Relaxed structures: Pm-3m FeRh(100) on P63/mmc SrAgP(10-10)

4 cells of FeRh(100) on 1 of SrAgP(10-10), with [011] along [1-210]; the film is strained by +4.1% and −2.2% in the plane and −1.0% along its normal. The learned potential PET-MAD placed the film on the substrate, for up to three pairs of terminations. DFT then relaxed up to 6 Å on each side of the interface, with the rest of the substrate held and the rest of the film rigid, and the same atoms of each slab alone.

The interface (12 Ag, 16 Fe, 12 P, 16 Rh and 12 Sr atoms), relaxed in r2SCAN+rVV10:
68
Lattice="4.394 0 0 0 8.2512 0 0 0 50.4" pbc="T T F"
Ag 2.198 6.186 7.657
P 0.002 6.184 8.639
Sr 2.201 0.007 9.97
Sr 2.197 4.12 9.967
P 4.393 2.064 11.068
Ag 4.392 6.186 11.17
Ag 2.199 2.063 12.432
P 2.195 6.192 12.432
Sr 0 0 13.696
Sr 0 4.126 13.696
P 2.197 2.063 14.965
Ag 2.197 6.188 14.965
Ag 0 2.063 16.233
P 0 6.188 16.233
Sr 2.197 0 17.502
Sr 2.197 4.126 17.502
P 0 2.063 18.77
Ag 0 6.188 18.77
Ag 2.197 2.063 20.039
P 2.197 6.188 20.039
Sr 0 0 21.307
Sr 0 4.126 21.307
P 2.197 2.063 22.575
Ag 2.197 6.188 22.575
Ag 0 2.063 23.844
P 0 6.188 23.844
Sr 2.197 0 25.112
Sr 2.197 4.126 25.112
P 0 2.124 26.395
Ag 0 6.074 26.358
Ag 2.197 2.204 27.732
P 2.197 6.134 27.675
Sr 0 8.222 28.599
Sr 0 4.261 29.13
Ag 2.196 1.822 30.483
P 4.391 7.922 31.472
Fe 4.393 1.927 32.221
Fe 2.194 7.846 32.224
Fe 2.194 3.703 32.309
Fe 4.392 5.789 32.356
Rh 2.195 1.715 33.782
Rh 4.392 3.795 33.796
Rh 2.195 5.841 33.78
Rh 4.392 7.946 33.88
Fe 4.392 1.745 35.27
Fe 2.195 3.789 35.267
Fe 4.392 5.857 35.281
Fe 2.195 7.904 35.272
Rh 2.195 1.726 36.754
Rh 4.392 3.792 36.764
Rh 2.195 5.853 36.757
Rh 4.392 7.926 36.762
Fe 4.392 1.731 38.25
Fe 2.195 3.794 38.25
Fe 4.392 5.857 38.25
Fe 2.195 7.92 38.25
Rh 2.195 1.731 39.727
Rh 4.392 3.794 39.727
Rh 2.195 5.857 39.727
Rh 4.392 7.92 39.727
Fe 4.392 1.731 41.204
Fe 2.195 3.794 41.204
Fe 4.392 5.857 41.204
Fe 2.195 7.92 41.204
Rh 2.195 1.731 42.681
Rh 4.392 3.794 42.681
Rh 2.195 5.857 42.681
Rh 4.392 7.92 42.681

The strained slab of Pm-3m FeRh(100) alone (16 Fe and 16 Rh atoms), relaxed in r2SCAN+rVV10:
32
Lattice="4.394 0 0 0 8.2512 0 0 0 24" pbc="T T F"
Fe 4.393 1.675 6.906
Fe 2.196 3.737 6.906
Fe 4.393 5.8 6.906
Fe 2.196 7.863 6.906
Rh 2.195 1.675 8.231
Rh 4.392 3.737 8.231
Rh 2.195 5.8 8.231
Rh 4.392 7.863 8.231
Fe 4.393 1.675 9.765
Fe 2.196 3.737 9.765
Fe 4.393 5.8 9.765
Fe 2.196 7.863 9.765
Rh 2.196 1.675 11.235
Rh 4.393 3.737 11.235
Rh 2.196 5.8 11.235
Rh 4.393 7.863 11.235
Fe 4.393 1.675 12.738
Fe 2.196 3.737 12.738
Fe 4.393 5.8 12.738
Fe 2.196 7.863 12.738
Rh 2.196 1.675 14.215
Rh 4.393 3.737 14.215
Rh 2.196 5.8 14.215
Rh 4.393 7.863 14.215
Fe 4.393 1.675 15.692
Fe 2.196 3.737 15.692
Fe 4.393 5.8 15.692
Fe 2.196 7.863 15.692
Rh 2.196 1.675 17.169
Rh 4.393 3.737 17.169
Rh 2.196 5.8 17.169
Rh 4.393 7.863 17.169

The interface (12 Ag, 16 Fe, 12 P, 16 Rh and 12 Sr atoms), relaxed in r2SCAN+rVV10:
68
Lattice="4.394 0 0 0 8.2512 0 0 0 50.4" pbc="T T F"
Ag 2.198 6.186 7.639
P 0.002 6.184 8.621
Sr 2.197 4.12 9.95
Sr 2.201 0.007 9.952
P 4.393 2.064 11.051
Ag 4.392 6.186 11.152
Ag 2.199 2.063 12.414
P 2.195 6.192 12.414
Sr 0 0 13.679
Sr 0 4.126 13.679
P 2.197 2.063 14.947
Ag 2.197 6.188 14.947
Ag 0 2.063 16.215
P 0 6.188 16.215
Sr 2.197 0 17.484
Sr 2.197 4.126 17.484
P 0 2.063 18.752
Ag 0 6.188 18.752
Ag 2.197 2.063 20.021
P 2.197 6.188 20.021
Sr 0 0 21.289
Sr 0 4.126 21.289
P 2.197 2.063 22.558
Ag 2.197 6.188 22.558
Ag 0 2.063 23.826
P 0 6.188 23.826
Sr 2.197 0 25.094
Sr 2.197 4.126 25.094
Ag 4.393 6.23 26.343
P 4.392 2.051 26.378
Ag 2.194 2.024 27.58
P 2.195 6.199 27.667
Sr 4.392 4.224 28.796
Sr 4.392 8.096 28.999
P 2.186 2.017 30.074
Ag 4.381 2.207 31.002
Rh 4.366 0.059 32.647
Rh 2.181 2.186 32.557
Rh 4.366 4.364 32.633
Rh 2.166 6.33 32.603
Fe 2.169 0.136 33.921
Fe 4.374 2.213 33.913
Fe 2.169 4.263 33.905
Fe 4.362 6.334 33.983
Rh 4.366 0.156 35.488
Rh 2.173 2.206 35.463
Rh 4.366 4.257 35.484
Rh 2.17 6.328 35.483
Fe 2.169 0.146 36.93
Fe 4.369 2.207 36.935
Fe 2.169 4.265 36.93
Fe 4.367 6.332 36.938
Rh 4.367 0.144 38.436
Rh 2.17 2.207 38.436
Rh 4.367 4.269 38.436
Rh 2.17 6.332 38.436
Fe 2.17 0.144 39.913
Fe 4.367 2.207 39.913
Fe 2.17 4.269 39.913
Fe 4.367 6.332 39.913
Rh 4.367 0.144 41.39
Rh 2.17 2.207 41.39
Rh 4.367 4.269 41.39
Rh 2.17 6.332 41.39
Fe 2.17 0.144 42.867
Fe 4.367 2.207 42.867
Fe 2.17 4.269 42.867
Fe 4.367 6.332 42.867

The strained slab of Pm-3m FeRh(100) alone (16 Fe and 16 Rh atoms), relaxed in r2SCAN+rVV10:
32
Lattice="4.394 0 0 0 8.2512 0 0 0 24" pbc="T T F"
Rh 4.321 0.183 6.918
Rh 2.124 2.246 6.918
Rh 4.321 4.309 6.918
Rh 2.124 6.372 6.918
Fe 2.124 0.183 8.209
Fe 4.321 2.246 8.209
Fe 2.124 4.309 8.209
Fe 4.321 6.372 8.209
Rh 4.321 0.183 9.783
Rh 2.124 2.246 9.783
Rh 4.321 4.309 9.783
Rh 2.124 6.372 9.783
Fe 2.124 0.183 11.228
Fe 4.321 2.246 11.228
Fe 2.124 4.309 11.228
Fe 4.321 6.372 11.228
Rh 4.321 0.183 12.738
Rh 2.124 2.246 12.738
Rh 4.321 4.309 12.738
Rh 2.124 6.372 12.738
Fe 2.124 0.183 14.215
Fe 4.321 2.246 14.215
Fe 2.124 4.309 14.215
Fe 4.321 6.372 14.215
Rh 4.321 0.183 15.692
Rh 2.124 2.246 15.692
Rh 4.321 4.309 15.692
Rh 2.124 6.372 15.692
Fe 2.124 0.183 17.169
Fe 4.321 2.246 17.169
Fe 2.124 4.309 17.169
Fe 4.321 6.372 17.169
